Relaxed structures: Fm-3m Ag(111) on C2/c SnNb2O6(100)

4 cells of Ag(111) on 1 of SnNb2O6(100), with [1-21] along [010]; the film is strained by −2.5% and −3.9% in the plane and +2.7% along its normal. The learned potential PET-MAD placed the film on the substrate, for up to three pairs of terminations. DFT then relaxed up to 6 Å on each side of the interface, with the rest of the substrate held and the rest of the film rigid, and the same atoms of each slab alone.

The interface (Ag20Nb12O36Sn6), relaxed in r2SCAN+rVV10:
74
Lattice="4.8764 0 0 0 5.5504 0 0 0 50.4" pbc="T T F"
Sn 1.002 0.714 6.932
O 1.975 4.568 7.705
O 2.613 1.699 7.826
O 4.797 0.149 8.783
O 0.109 2.809 8.875
Nb 1.266 4.153 9.341
Nb 3.534 1.459 9.378
O 2.714 3.182 10.24
O 2.186 0.389 10.268
O 0.252 4.394 11.242
O 4.595 1.603 11.302
Nb 1.17 0.624 12.144
Nb 3.706 3.399 12.144
O 2.236 2.053 12.602
O 2.641 4.829 12.602
O 0.387 0.192 13.801
O 4.489 2.967 13.801
Sn 3.736 1.088 15.037
Sn 1.141 3.863 15.037
O 0.387 1.984 16.274
O 4.489 4.759 16.274
O 2.236 0.122 17.473
O 2.641 2.897 17.473
Nb 1.17 1.551 17.931
Nb 3.706 4.326 17.931
O 4.569 0.594 18.781
O 0.307 3.369 18.781
O 2.131 1.731 19.834
O 2.745 4.506 19.834
Nb 3.608 0.774 20.683
Nb 1.268 3.55 20.683
O 4.674 2.203 21.141
O 0.203 4.978 21.141
O 2.825 0.342 22.34
O 2.051 3.117 22.34
Sn 1.298 1.238 23.576
Sn 3.579 4.013 23.576
O 2.825 2.134 24.813
O 2.051 4.909 24.813
O 4.674 0.272 26.012
O 0.203 3.047 26.012
Nb 3.602 1.69 26.463
Nb 1.273 4.47 26.474
O 2.728 3.487 27.314
O 2.177 0.702 27.379
O 0.27 4.687 28.34
O 4.582 1.891 28.361
Nb 3.773 3.638 29.206
Nb 1.168 0.949 29.26
O 2.291 2.319 29.756
O 2.545 4.968 29.818
O 4.694 3.303 30.752
O 0.452 0.448 30.873
Sn 1.413 4.287 31.611
Ag 0.073 0.809 33.923
Ag 2.51 2.191 33.916
Ag 2.54 4.981 34.032
Ag 0.065 3.569 34.067
Ag 1.693 0.808 36.371
Ag 4.129 2.185 36.394
Ag 1.707 3.573 36.429
Ag 4.14 4.966 36.409
Ag 3.314 0.798 38.814
Ag 0.876 2.186 38.814
Ag 3.314 3.573 38.814
Ag 0.876 4.961 38.814
Ag 0.054 0.795 41.22
Ag 2.492 2.183 41.22
Ag 0.054 3.57 41.22
Ag 2.492 4.958 41.22
Ag 1.671 0.796 43.655
Ag 4.109 2.184 43.655
Ag 1.671 3.571 43.655
Ag 4.109 4.959 43.655

The strained slab of Fm-3m Ag(111) alone (Ag20), relaxed in r2SCAN+rVV10:
20
Lattice="4.8764 0 0 0 5.5504 0 0 0 23.04" pbc="T T F"
Ag 0.057 0.772 6.713
Ag 2.495 2.16 6.713
Ag 0.057 3.548 6.713
Ag 2.495 4.935 6.713
Ag 1.674 0.772 9.12
Ag 4.113 2.16 9.12
Ag 1.674 3.547 9.12
Ag 4.113 4.935 9.12
Ag 3.293 0.773 11.52
Ag 0.855 2.16 11.52
Ag 3.293 3.548 11.52
Ag 0.855 4.936 11.52
Ag 0.033 0.77 13.927
Ag 2.471 2.158 13.927
Ag 0.033 3.545 13.927
Ag 2.471 4.933 13.927
Ag 1.65 0.771 16.361
Ag 4.088 2.158 16.361
Ag 1.65 3.546 16.361
Ag 4.088 4.934 16.361
